Relaxed crystal structures

ScTaOs2 (Fm-3m), relaxed in PBEsol:
{"group": "Fm-3m", "cell": {"a": 6.318}, "sites": [["Os", "8c", 0.25, 0.25, 0.25], ["Sc", "4a", 0, 0, 0], ["Ta", "4b", 0.5, 0.5, 0.5]]}

ScMgPt2 (Fm-3m), relaxed in PBEsol:
{"group": "Fm-3m", "cell": {"a": 6.399}, "sites": [["Pt", "8c", 0.25, 0.25, 0.25], ["Sc", "4a", 0, 0, 0], ["Mg", "4b", 0.5, 0.5, 0.5]]}

LuScRh2 (Fm-3m), relaxed in r2SCAN:
{"group": "Fm-3m", "cell": {"a": 6.548}, "sites": [["Rh", "8c", 0.25, 0.25, 0.25], ["Sc", "4a", 0, 0, 0], ["Lu", "4b", 0.5, 0.5, 0.5]]}
